Relaxed structures: AlOCl

One point defect at a time was put into a sheet of AlOCl: O vacancy; Al vacancy; Cl vacancy. The perfect cell has 24 atoms. Its lattice was held, and the atoms relaxed.

A sheet of AlOCl, relaxed in r2SCAN:
24
Lattice="-4.9392 5.5278 0 -4.9392 -5.5278 0 0 0 18.5474" pbc="T T F"
Cl -4.459 -2.748 6.526
Cl -6.929 -0.016 6.526
Cl -1.99 -0.016 6.526
Cl -4.459 2.78 6.526
Al -4.929 -3.257 8.478
Al -7.399 0.493 8.478
Al -2.46 0.493 8.478
Al -4.929 2.27 8.478
O -6.639 -3.471 8.957
O -9.108 0.707 8.957
O -4.169 0.707 8.957
O -6.639 2.057 8.957
O -4.169 -2.057 9.59
O -6.639 -0.707 9.59
O -1.7 -0.707 9.59
O -4.169 3.471 9.59
Al -7.399 -2.27 10.069
Al -2.46 -2.27 10.069
Al -4.929 -0.493 10.069
Al -4.929 5.034 10.069
Cl -6.929 -2.78 12.021
Cl -9.399 0.016 12.021
Cl -4.459 0.016 12.021
Cl -6.929 2.748 12.021

A sheet of AlOCl, relaxed in PBEsol:
24
Lattice="-4.9414 5.5353 0 -4.9414 -5.5353 0 0 0 18.5474" pbc="T T F"
Cl -4.439 -2.759 6.518
Cl -6.91 -0.008 6.518
Cl -1.968 -0.008 6.518
Cl -4.439 2.776 6.518
Al -4.941 -3.263 8.47
Al -7.412 0.495 8.47
Al -2.47 0.495 8.47
Al -4.941 2.273 8.47
O -6.655 -3.472 8.953
O -9.125 0.704 8.953
O -4.184 0.704 8.953
O -6.655 2.064 8.953
O -4.184 -2.064 9.594
O -6.655 -0.704 9.594
O -1.713 -0.704 9.594
O -4.184 3.472 9.594
Al -7.412 -2.273 10.078
Al -2.47 -2.273 10.078
Al -4.941 -0.495 10.078
Al -4.941 5.04 10.078
Cl -6.91 -2.776 12.029
Cl -9.381 0.008 12.029
Cl -4.439 0.008 12.029
Cl -6.91 2.759 12.029

A neutral O vacancy in a sheet of AlOCl, 24-atom cell, relaxed in r2SCAN:
23
Lattice="-4.9392 5.5278 0 -4.9392 -5.5278 0 0 0 18.5474" pbc="T T F"
Cl -4.573 -2.754 6.506
Cl -6.97 -0.029 6.527
Cl -4.331 2.61 6.467
Cl -1.901 -0.219 6.728
Al -4.889 2.255 8.43
Al -4.93 -3.24 8.488
Al -7.402 0.514 8.48
Al -2.407 0.441 8.64
O -9.111 0.726 8.947
O -6.616 2.096 8.881
O -6.628 -3.468 9.022
O -4.138 0.724 9.027
O -4.184 3.512 9.515
O -4.129 -2.022 9.562
O -6.63 -0.683 9.598
Al -2.385 -2.173 9.977
Al -5.034 5.04 10.005
Al -7.433 -2.228 10.07
Al -4.924 -0.49 10.097
Cl -6.841 2.785 11.921
Cl -9.52 0.091 11.956
Cl -7.089 -2.714 12.053
Cl -4.46 -0.065 12.071

A neutral O vacancy in a sheet of AlOCl, 24-atom cell, relaxed in PBEsol:
23
Lattice="-4.9414 5.5353 0 -4.9414 -5.5353 0 0 0 18.5474" pbc="T T F"
Cl -4.565 -2.773 6.494
Cl -6.944 -0.027 6.525
Cl -4.311 2.607 6.457
Cl -1.877 -0.235 6.739
Al -4.903 2.259 8.417
Al -4.945 -3.247 8.48
Al -7.417 0.516 8.475
Al -2.42 0.436 8.644
O -9.131 0.722 8.944
O -6.635 2.106 8.873
O -6.647 -3.471 9.023
O -4.157 0.724 9.023
O -4.201 3.515 9.515
O -4.145 -2.028 9.561
O -6.647 -0.678 9.606
Al -2.394 -2.163 9.976
Al -5.056 5.045 10.013
Al -7.45 -2.229 10.08
Al -4.937 -0.492 10.104
Cl -6.808 2.815 11.919
Cl -9.51 0.084 11.963
Cl -7.067 -2.704 12.064
Cl -4.414 -0.071 12.071

A neutral Al vacancy in a sheet of AlOCl, 24-atom cell, spin-polarized, relaxed in r2SCAN:
23
Lattice="-4.9392 5.5278 0 -4.9392 -5.5278 0 0 0 18.5474" pbc="T T F"
Cl -4.55 -2.854 6.464
Cl -2.02 0.037 6.47
Cl -4.652 2.891 6.518
Cl -6.771 -0.067 6.746
Al -4.847 -3.256 8.545
Al -2.386 0.474 8.508
Al -4.943 2.269 8.516
Al -7.283 0.452 8.76
O -4.087 0.757 8.772
O -9.066 0.664 8.923
O -6.564 -3.497 8.988
O -6.595 2.061 9.082
O -4.091 -2.147 9.574
O -1.6 -0.717 9.565
O -4.154 3.408 9.618
O -6.828 -0.714 9.914
Al -4.828 4.999 10.026
Al -7.36 -2.311 10.065
Al -2.479 -2.203 10.078
Cl -4.306 0.503 11.127
Cl -2.477 2.265 12.031
Cl -9.472 0.01 12.051
Cl -6.998 2.986 12.14

A neutral Al vacancy in a sheet of AlOCl, 24-atom cell, spin-polarized, relaxed in PBEsol:
23
Lattice="-4.9414 5.5353 0 -4.9414 -5.5353 0 0 0 18.5474" pbc="T T F"
Cl -4.537 -2.891 6.441
Cl -1.963 0.047 6.461
Cl -4.698 2.919 6.49
Cl -6.728 -0.09 6.802
Al -4.835 -3.256 8.528
Al -2.383 0.487 8.496
Al -4.946 2.28 8.496
O -4.089 0.765 8.739
Al -7.269 0.451 8.802
O -9.056 0.674 8.943
O -6.559 -3.486 8.975
O -6.595 2.075 9.098
O -4.097 -2.12 9.554
O -1.599 -0.703 9.567
O -4.146 3.424 9.6
O -6.831 -0.707 9.994
Al -4.827 5.01 10.043
Al -7.362 -2.326 10.083
Al -2.485 -2.187 10.086
Cl -4.399 0.48 11.049
Cl -2.521 2.176 12.004
Cl -9.473 -0.029 12.08
Cl -7.014 3.027 12.151

A neutral Cl vacancy in a sheet of AlOCl, 24-atom cell, spin-polarized, relaxed in r2SCAN:
23
Lattice="-4.9392 5.5278 0 -4.9392 -5.5278 0 0 0 18.5474" pbc="T T F"
Cl -4.439 -2.769 6.527
Cl -6.943 -0.042 6.532
Cl -1.981 -0.012 6.516
Cl -4.467 2.769 6.506
Al -4.922 -3.265 8.481
Al -7.402 0.491 8.481
Al -2.448 0.489 8.471
Al -4.923 2.279 8.467
O -4.16 0.713 8.945
O -6.63 2.053 8.949
O -6.633 -3.471 8.95
O -9.098 0.716 8.996
O -4.168 -2.052 9.583
O -6.63 -0.703 9.593
O -1.698 -0.711 9.586
O -4.166 3.474 9.586
Al -7.398 -2.267 10.045
Al -2.456 -2.27 10.045
Al -4.919 -0.485 10.053
Al -4.925 5.047 10.16
Cl -6.949 -2.755 12.019
Cl -4.462 0.027 12.013
Cl -6.995 2.707 12.013

A neutral Cl vacancy in a sheet of AlOCl, 24-atom cell, spin-polarized, relaxed in PBEsol:
23
Lattice="-4.9414 5.5353 0 -4.9414 -5.5353 0 0 0 18.5474" pbc="T T F"
Cl -4.401 -2.774 6.535
Cl -6.924 -0.041 6.525
Cl -1.963 0.021 6.487
Cl -4.463 2.773 6.5
Al -2.459 0.489 8.449
Al -4.93 -3.275 8.481
Al -7.415 0.484 8.474
Al -4.937 2.274 8.459
O -6.648 -3.477 8.947
O -4.174 0.702 8.934
O -9.114 0.705 8.998
O -6.646 2.049 8.953
O -4.183 -2.068 9.604
O -6.645 -0.708 9.598
O -1.712 -0.715 9.567
O -4.182 3.467 9.591
Al -7.411 -2.278 10.055
Al -2.462 -2.274 10.053
Al -4.929 -0.489 10.063
Al -4.943 5.043 10.164
Cl -6.945 -2.751 12.033
Cl -4.454 0.031 12.02
Cl -6.929 2.774 12.027
